Relaxed structures from a DFT study of a Ge dangling bond (backed by two Si and one Ge) near the interface of SiO2 on relaxed Si0.5Ge0.5(001)

They can include metastable forms and reference structures, such as a clean host or a free molecule. Learned potentials proposed many of the starting structures, and made any amorphous part.

A reaction's end (Ge47H4O72Si89), relaxed in r2SCAN:
212
Lattice="11.1006 0 0 0 11.1006 0 0.0499 0.6202 30.3851" pbc="T T T"
O 10.432 5.55 0.118
O 10.952 0.369 0.324
O 5.366 9.186 0.419
O 3.529 10.964 0.448
Ge 6.639 1.161 0.528
Ge 1.681 7.326 0.482
Si 4.695 4.784 0.704
Si 6.617 6.302 0.738
Si 0.962 1.48 0.794
Si 9.928 10.281 0.81
Si 9.523 4.454 0.901
Si 5.852 8.301 1.716
Si 2.706 0.329 1.823
Ge 5.625 2.933 1.919
Si 2.85 5.743 1.878
Ge 0.105 8.571 1.927
Si 8.231 0.165 2.049
Ge 10.976 3.043 2.103
Si 8.195 5.649 2.321
Ge 4.231 7.184 3.231
Ge 4.124 1.591 3.292
Si 1.456 4.385 3.307
Ge 9.73 7.178 3.349
Si 6.979 9.742 3.303
Si 1.53 9.901 3.3
Ge 9.597 1.577 3.455
Si 6.934 4.169 3.549
Ge 5.53 11.18 4.644
Ge 0.034 0.128 4.694
Si 2.785 2.994 4.709
Ge 0.032 5.719 4.718
Ge 5.508 5.679 4.737
Si 2.856 8.535 4.697
Si 8.37 8.524 4.767
Si 8.324 2.921 4.924
Ge 1.429 1.565 6.093
Si 4.113 4.336 6.143
Ge 1.461 7.128 6.092
Ge 6.991 7.078 6.106
Si 4.159 9.881 6.118
Si 9.728 9.886 6.131
Ge 6.931 1.458 6.153
Si 9.733 4.349 6.155
Ge 5.546 2.95 7.505
Ge 0.039 2.971 7.517
Si 2.764 5.697 7.514
Si 8.342 5.686 7.518
Ge 0.038 8.522 7.511
Ge 5.58 8.52 7.491
Si 2.785 11.24 7.489
Si 8.346 11.207 7.525
Ge 9.711 1.541 8.888
Ge 4.124 1.55 8.899
Si 1.425 4.337 8.912
Si 6.985 4.307 8.893
Ge 4.153 7.103 8.879
Ge 9.696 7.105 8.898
Si 1.447 9.88 8.906
Si 6.981 9.867 8.902
Si 2.792 2.985 10.286
Si 8.36 2.951 10.272
Ge 5.557 5.676 10.269
Ge 11.094 5.671 10.292
Si 2.804 8.503 10.287
Si 8.319 8.508 10.278
Ge 0.031 11.238 10.296
Ge 5.566 11.242 10.275
Si 9.684 9.864 11.636
Ge 1.45 1.584 11.69
Ge 6.983 1.577 11.669
Si 4.148 4.334 11.679
Si 9.695 4.299 11.687
Ge 1.436 7.061 11.673
Ge 6.96 7.094 11.672
Si 4.174 9.868 11.661
Si 8.313 5.66 13.037
Ge 11.075 8.478 12.998
Si 8.326 11.215 13.019
Si 2.865 11.278 13.025
Ge 0.043 2.998 13.112
Ge 5.599 3.038 13.068
Si 2.77 5.633 13.101
Ge 5.535 8.489 13.083
Si 1.448 9.872 14.259
Ge 4.291 1.545 14.446
Ge 9.616 1.612 14.404
Ge 9.727 6.975 14.416
Si 7.017 9.831 14.415
Si 6.927 4.451 14.521
Ge 4.042 7.111 14.483
Si 1.465 4.284 14.598
Ge 10.963 11.059 15.58
Si 8.285 3.029 15.83
Si 8.359 8.409 15.755
Si 2.668 8.596 15.773
Ge 5.653 11.137 15.843
Si 2.876 2.835 15.921
Ge 0.063 5.715 15.989
Ge 5.487 5.847 15.96
H 0.761 0.892 16.609
Si 10.15 9.312 16.97
Si 2.338 0.744 17.115
Si 7.103 1.499 17.13
Si 0.868 7.742 17.081
Ge 9.809 4.139 17.35
Si 4.237 4.258 17.261
Si 6.94 7.285 17.275
Ge 3.924 10.015 17.257
H 10.798 3.065 17.825
O 8.36 0.897 18.05
O 7.617 6.153 18.224
O 6.412 8.439 18.328
Si 5.542 2.656 18.415
O 3.256 5.019 18.387
O 9.815 9.839 18.493
O 1.908 0.731 18.724
O 1.083 7.67 18.736
O 4.337 1.665 18.934
Si 8.806 5.473 19.08
Si 8.916 10.996 19.189
O 0.85 5.209 19.531
O 9.832 6.657 19.543
Si 2.324 4.58 19.642
Si 2.903 1.594 19.673
O 2.149 3.003 19.727
O 6.329 3.144 19.747
Si 0.327 6.718 19.806
Si 6.562 9.088 19.806
O 7.606 10.315 19.857
O 9.86 0.663 20.28
O 5.122 9.624 20.346
O 8.144 4.855 20.436
Si 6.708 4.23 20.865
O 5.53 5.339 20.896
O 7.073 7.958 20.872
O 2.937 5.032 21.057
O 3.908 7.419 21.093
O 3.189 1.066 21.154
O 0.643 7.168 21.32
Si 4.18 5.899 21.571
Si 4.326 8.905 21.569
Si 10.409 11.393 21.769
O 3.026 9.723 22.038
O 9.889 9.883 21.995
O 0.91 11.382 22.04
O 6.815 3.459 22.269
Si 2.506 11.243 22.278
Si 6.835 7.939 22.477
O 5.423 8.705 22.773
O 9.749 1.282 22.851
Si 0.525 6.911 22.908
O 6.823 6.423 23.022
O 4.196 5.787 23.186
O 10.985 5.472 23.263
O 8.008 8.651 23.281
Si 9.532 9.109 23.356
O 1.959 7.054 23.621
O 10.627 7.971 23.58
O 3.027 0.602 23.738
Si 6.497 3.034 23.791
O 5.092 2.256 23.915
Si 9.221 1.974 24.207
O 9.698 3.49 24.163
O 7.609 1.965 24.267
Si 3.194 6.321 24.346
Si 10.065 4.998 24.505
Si 7.127 5.905 24.533
O 9.566 10.053 24.629
O 6.535 4.399 24.684
O 8.729 5.883 24.697
Si 4 1.41 24.754
O 2.727 5.058 25.222
O 3.923 7.397 25.301
O 3.078 2.477 25.53
O 9.785 1.294 25.566
O 6.494 6.961 25.594
O 10.875 5.079 25.894
Si 10.135 10.849 25.872
O 4.699 11.542 25.861
O 0.639 10.657 26.01
Si 3.139 3.904 26.262
Si 5.166 7.571 26.322
O 5.243 9.13 26.761
O 4.585 4.184 26.925
Si 4.492 10.528 27.12
O 9.454 10.26 27.221
O 2.897 10.297 27.299
Si 1.426 10.916 27.407
O 2.13 3.88 27.498
Si 10.601 5.037 27.479
O 1.361 1.393 27.693
O 4.945 6.691 27.664
O 9.097 5.55 27.811
O 10.791 3.522 28.064
Si 5.141 5.139 28.1
O 0.561 6.054 28.176
Si 1.167 2.87 28.285
O 6.691 4.705 28.252
O 5.008 11.134 28.548
Si 10.142 9.704 28.576
O 0.607 10.166 28.586
O 10.19 8.106 28.736
Si 7.965 5.392 28.954
Si 0.155 7.051 29.389
O 4.396 4.962 29.527
O 7.438 6.791 29.632
H 7.409 2.295 29.675
O 1.577 2.847 29.841
O 9.316 10.325 29.812
O 8.576 4.437 30.133
Si 5.046 11.261 30.187
H 2.765 8.945 30.352

A reaction's end (Ge47H4O72Si89), relaxed in HSE06:
212
Lattice="11.1006 0 0 0 11.1006 0 0.0499 0.6202 30.3851" pbc="T T T"
O 10.431 5.558 0.152
O 10.949 0.362 0.351
O 5.374 9.184 0.425
Ge 6.646 1.157 0.532
Ge 1.687 7.322 0.504
O 3.542 10.958 0.464
Si 4.703 4.794 0.728
Si 0.961 1.474 0.794
Si 6.621 6.303 0.766
Si 9.931 10.272 0.828
Si 9.522 4.458 0.924
Si 5.856 8.307 1.726
Si 2.711 0.333 1.826
Ge 5.635 2.931 1.926
Si 2.857 5.745 1.9
Ge 0.113 8.569 1.946
Si 8.234 0.162 2.059
Ge 10.986 3.043 2.112
Si 8.199 5.652 2.345
Ge 4.237 7.193 3.241
Ge 4.127 1.598 3.299
Si 1.464 4.386 3.32
Si 6.983 9.743 3.313
Si 1.539 9.908 3.309
Ge 9.735 7.183 3.367
Ge 9.601 1.578 3.463
Si 6.938 4.167 3.561
Ge 5.534 11.184 4.647
Ge 0.041 0.131 4.701
Si 2.791 2.999 4.719
Ge 0.038 5.72 4.727
Ge 5.514 5.683 4.742
Si 2.864 8.544 4.706
Si 8.373 8.531 4.778
Si 8.331 2.923 4.933
Ge 1.437 1.568 6.101
Si 4.117 4.342 6.148
Ge 1.468 7.133 6.098
Ge 6.998 7.08 6.113
Si 4.165 9.888 6.125
Si 9.732 9.893 6.138
Ge 6.936 1.46 6.159
Si 9.739 4.353 6.162
Ge 0.045 2.975 7.521
Ge 5.552 2.957 7.507
Si 2.771 5.701 7.519
Si 8.351 5.69 7.524
Ge 0.044 8.529 7.515
Ge 5.588 8.527 7.494
Si 2.795 11.246 7.497
Si 8.353 11.212 7.531
Ge 9.715 1.55 8.893
Ge 4.139 1.554 8.909
Si 1.434 4.338 8.913
Si 6.992 4.314 8.894
Ge 4.157 7.112 8.879
Ge 9.705 7.11 8.902
Si 1.452 9.891 8.909
Si 6.991 9.871 8.907
Si 2.797 2.984 10.287
Si 8.363 2.961 10.274
Ge 5.565 5.687 10.264
Ge 11.104 5.673 10.29
Si 2.809 8.515 10.284
Si 8.328 8.518 10.281
Ge 0.038 11.249 10.301
Ge 5.587 11.249 10.289
Si 9.689 9.875 11.64
Ge 1.455 1.592 11.701
Ge 7.012 1.579 11.689
Si 4.154 4.34 11.665
Si 9.699 4.307 11.683
Ge 1.442 7.074 11.663
Ge 6.966 7.104 11.673
Si 4.176 9.878 11.659
Si 8.318 5.668 13.029
Ge 11.075 8.481 12.988
Si 2.853 11.259 13.03
Ge 0.034 3.005 13.113
Ge 5.606 3.047 13.055
Si 2.778 5.644 13.077
Ge 5.541 8.507 13.083
Si 8.374 11.239 13.053
Si 1.397 9.882 14.266
Ge 4.262 1.58 14.421
Ge 9.71 7.005 14.408
Si 7.032 9.846 14.41
Ge 9.706 1.575 14.469
Si 6.945 4.445 14.507
Ge 4.073 7.089 14.467
Si 1.457 4.323 14.562
Si 2.619 8.52 15.726
Si 8.325 3.032 15.801
Si 8.387 8.465 15.763
Ge 0.088 11.217 15.76
Ge 5.718 11.244 15.807
Si 2.826 2.867 15.884
Ge 0.053 5.744 15.959
Ge 5.52 5.835 15.953
Si 10.191 9.414 16.944
Ge 3.749 10.257 16.855
Si 2.014 0.851 16.962
Si 0.826 7.759 17.091
Si 7.133 1.567 17.156
Si 4.22 4.257 17.232
Ge 9.828 4.152 17.32
Si 6.96 7.312 17.259
H 10.819 3.078 17.794
O 8.351 0.934 18.086
O 7.656 6.195 18.203
O 3.276 5.07 18.349
O 6.381 8.445 18.307
H 3.939 9.872 18.316
Si 5.484 2.633 18.401
O 9.795 9.859 18.484
O 1.823 0.753 18.621
O 1.036 7.655 18.739
O 4.317 1.549 18.8
Si 8.802 5.448 19.056
Si 8.904 11.002 19.198
Si 2.885 1.552 19.547
O 0.877 5.189 19.507
O 2.23 3.007 19.615
Si 2.361 4.585 19.596
O 9.829 6.585 19.606
O 6.139 3.113 19.803
Si 0.326 6.678 19.816
Si 6.546 9.084 19.787
O 7.587 10.311 19.84
O 9.832 0.663 20.304
O 8.091 4.758 20.345
O 5.1 9.612 20.318
Si 6.658 4.204 20.854
O 5.545 5.372 20.925
O 7.052 7.964 20.858
O 3.155 1.031 21.036
O 2.965 5.012 21.02
O 3.887 7.423 21.098
O 0.664 7.115 21.328
Si 4.172 5.905 21.568
Si 4.312 8.912 21.556
Si 10.409 11.403 21.782
O 3.018 9.74 22.019
O 9.931 9.886 22.015
O 0.909 11.424 22.028
Si 2.506 11.267 22.224
O 6.823 3.461 22.265
Si 6.822 7.964 22.463
O 5.412 8.729 22.752
O 9.744 1.273 22.876
Si 0.514 6.878 22.914
O 6.819 6.461 23.033
O 4.158 5.79 23.178
O 7.992 8.701 23.242
O 10.988 5.437 23.274
Si 9.529 9.097 23.35
O 10.579 7.919 23.549
O 3.045 0.652 23.668
O 1.928 7.049 23.659
Si 6.502 3.046 23.787
O 5.116 2.244 23.911
Si 9.23 1.962 24.236
O 9.764 3.456 24.236
O 7.623 2.002 24.282
Si 3.182 6.323 24.356
Si 10.072 4.984 24.526
Si 7.119 5.914 24.529
Si 4.005 1.411 24.731
O 6.504 4.418 24.664
O 8.717 5.843 24.683
O 9.575 9.992 24.654
O 2.744 5.061 25.244
O 3.931 7.396 25.294
O 3.102 2.485 25.516
O 9.753 1.241 25.586
O 6.501 6.967 25.599
O 4.669 11.522 25.841
O 10.866 5.132 25.916
Si 10.124 10.805 25.89
O 0.628 10.63 26.024
Si 3.15 3.897 26.273
Si 5.168 7.571 26.321
O 5.234 9.128 26.762
O 4.582 4.174 26.962
Si 4.481 10.524 27.117
O 9.448 10.224 27.241
O 2.889 10.293 27.309
Si 1.417 10.905 27.414
O 2.125 3.858 27.491
Si 10.597 5.043 27.496
O 1.345 1.382 27.68
O 4.947 6.688 27.657
O 9.096 5.551 27.842
O 10.785 3.515 28.043
Si 5.143 5.146 28.119
O 0.563 6.034 28.215
Si 1.154 2.857 28.273
O 6.69 4.711 28.277
O 5 11.128 28.546
Si 10.145 9.689 28.596
O 0.604 10.163 28.598
O 10.204 8.095 28.758
Si 7.965 5.394 28.981
Si 0.159 7.041 29.417
O 4.403 4.993 29.548
H 7.421 2.295 29.681
O 7.436 6.788 29.661
O 1.555 2.829 29.829
O 9.324 10.312 29.832
O 8.577 4.441 30.157
Si 5.049 11.254 30.186
H 2.766 8.937 30.356

A reaction's end (Ge47H4O72Si89), relaxed in HSE06:
212
Lattice="11.1006 0 0 0 11.1006 0 0.0499 0.6202 30.3851" pbc="T T T"
O 10.434 5.557 0.144
O 10.958 0.364 0.349
O 5.381 9.189 0.419
Ge 6.654 1.161 0.526
Ge 1.691 7.324 0.494
O 3.548 10.962 0.464
Si 4.706 4.795 0.728
Si 0.97 1.475 0.796
Si 6.624 6.307 0.763
Si 9.939 10.276 0.829
Si 9.525 4.461 0.921
Si 5.863 8.312 1.72
Si 2.72 0.336 1.827
Ge 5.644 2.936 1.922
Si 2.862 5.751 1.895
Ge 0.122 8.572 1.942
Si 8.242 0.169 2.056
Ge 10.993 3.048 2.107
Si 8.205 5.66 2.34
Ge 4.245 7.199 3.233
Ge 4.137 1.603 3.295
Si 1.471 4.39 3.314
Si 6.992 9.748 3.306
Si 1.549 9.911 3.305
Ge 9.744 7.188 3.361
Ge 9.611 1.584 3.458
Si 6.948 4.172 3.555
Ge 5.546 11.19 4.641
Ge 0.053 0.137 4.694
Si 2.802 3.006 4.712
Ge 0.048 5.726 4.721
Ge 5.524 5.69 4.733
Si 2.877 8.551 4.698
Si 8.385 8.537 4.771
Si 8.343 2.931 4.927
Ge 6.948 1.467 6.15
Ge 1.449 1.574 6.093
Si 4.129 4.35 6.139
Ge 1.483 7.14 6.085
Ge 7.009 7.086 6.104
Si 4.177 9.896 6.118
Si 9.745 9.9 6.129
Si 9.75 4.358 6.156
Si 2.81 0.155 7.489
Ge 0.057 2.981 7.513
Ge 5.566 2.966 7.496
Si 2.783 5.711 7.507
Si 8.363 5.697 7.515
Ge 0.064 8.538 7.501
Ge 5.603 8.536 7.484
Si 8.368 11.221 7.521
Ge 4.155 1.565 8.898
Ge 9.728 1.555 8.888
Si 1.448 4.347 8.899
Si 7.005 4.32 8.886
Ge 4.172 7.121 8.865
Ge 9.728 7.118 8.883
Si 1.467 9.9 8.899
Si 7.006 9.882 8.893
Si 2.816 3.003 10.27
Si 8.377 2.968 10.268
Ge 5.577 5.696 10.251
Ge 11.115 5.677 10.278
Si 2.827 8.525 10.271
Si 8.358 8.53 10.253
Ge 0.055 11.256 10.296
Ge 5.607 11.264 10.277
Ge 1.459 7.078 11.643
Ge 7.007 7.109 11.631
Si 4.194 9.892 11.641
Si 9.704 9.881 11.632
Ge 1.474 1.613 11.68
Ge 7.027 1.59 11.689
Si 9.713 4.312 11.679
Si 4.17 4.35 11.657
Si 8.322 5.668 13.02
Ge 5.606 8.528 13.025
Ge 11.085 8.468 12.97
Si 8.396 11.247 13.048
Si 2.877 11.29 13.007
Ge 0.049 3.013 13.109
Ge 5.61 3.052 13.052
Si 2.787 5.655 13.065
Si 1.384 9.916 14.21
Ge 4.282 1.577 14.431
Ge 9.711 7.005 14.401
Ge 4.147 7.098 14.39
Si 7.041 9.873 14.403
Ge 9.726 1.579 14.472
Si 6.949 4.449 14.505
Si 1.49 4.311 14.564
Si 3.001 8.865 15.479
Si 8.378 8.467 15.747
Si 8.317 3.022 15.8
Ge 0.149 11.243 15.763
Ge 5.685 11.211 15.82
Si 2.83 2.835 15.897
Ge 11.117 5.686 15.946
Ge 5.517 5.844 15.952
H 2.042 7.93 16.558
Si 10.16 9.472 16.91
Si 2.127 0.755 16.976
Si 7.108 1.558 17.14
Si 4.198 4.265 17.227
Si 0.616 7.683 17.172
Ge 3.918 10.161 17.215
Ge 9.809 4.119 17.341
Si 6.966 7.307 17.259
H 10.818 3.061 17.807
O 8.325 0.963 18.105
O 7.658 6.172 18.186
O 3.235 5.059 18.345
O 6.411 8.431 18.321
Si 5.468 2.646 18.393
O 9.776 9.893 18.455
O 1.809 0.755 18.626
O 4.286 1.593 18.818
O 0.916 7.67 18.787
Si 8.778 5.424 19.07
Si 8.887 11.02 19.199
O 0.852 5.2 19.537
Si 2.852 1.563 19.56
O 2.175 3.009 19.644
Si 2.333 4.583 19.606
O 9.781 6.56 19.665
O 6.128 3.109 19.798
Si 6.546 9.084 19.795
O 7.586 10.312 19.849
Si 0.272 6.664 19.882
O 9.825 0.657 20.312
O 5.097 9.61 20.314
O 8.068 4.738 20.355
Si 6.633 4.19 20.861
O 5.529 5.366 20.935
O 7.049 7.966 20.871
O 3.135 1.04 21.048
O 2.951 5.014 21.023
O 3.872 7.423 21.088
O 0.638 7.125 21.373
Si 4.301 8.911 21.546
Si 4.156 5.909 21.569
Si 10.395 11.391 21.789
O 3.008 9.739 22.013
O 9.917 9.873 22.026
O 0.894 11.412 22.039
Si 2.492 11.264 22.227
O 6.802 3.445 22.27
Si 6.808 7.962 22.473
O 5.392 8.72 22.751
O 9.724 1.259 22.882
O 6.812 6.457 23.041
Si 0.494 6.888 22.96
O 4.14 5.807 23.18
O 10.976 5.441 23.296
O 7.97 8.703 23.263
Si 9.506 9.102 23.37
O 10.555 7.924 23.594
O 3.029 0.642 23.676
O 1.911 7.062 23.693
Si 6.486 3.037 23.794
O 5.098 2.239 23.914
Si 9.213 1.956 24.239
O 9.738 3.453 24.216
O 7.606 1.992 24.292
Si 3.172 6.329 24.369
Si 10.054 4.973 24.537
Si 7.107 5.908 24.537
Si 3.99 1.404 24.734
O 6.49 4.412 24.667
O 8.704 5.836 24.702
O 9.549 10.013 24.663
O 2.741 5.057 25.246
O 3.923 7.397 25.309
O 3.091 2.479 25.523
O 9.75 1.256 25.594
O 6.49 6.961 25.607
O 4.661 11.516 25.841
O 10.856 5.099 25.923
Si 10.114 10.817 25.898
O 0.618 10.632 26.026
Si 3.145 3.894 26.275
Si 5.162 7.569 26.332
O 5.232 9.127 26.771
O 4.577 4.171 26.964
Si 4.475 10.523 27.119
O 9.441 10.236 27.249
O 2.884 10.29 27.309
Si 1.412 10.903 27.414
O 2.118 3.859 27.492
Si 10.594 5.033 27.505
O 1.342 1.381 27.684
O 4.942 6.685 27.667
O 9.094 5.544 27.845
O 10.785 3.512 28.067
Si 5.139 5.141 28.122
O 0.559 6.037 28.205
Si 1.157 2.854 28.281
O 6.686 4.708 28.28
O 4.997 11.133 28.544
Si 10.142 9.691 28.599
O 0.601 10.161 28.6
O 10.2 8.096 28.755
Si 7.961 5.392 28.982
Si 0.158 7.043 29.41
O 4.4 4.986 29.553
H 7.427 2.295 29.674
O 7.436 6.789 29.657
O 1.573 2.825 29.832
O 9.325 10.312 29.838
O 8.573 4.442 30.161
Si 5.054 11.259 30.183
H 2.773 8.938 30.349
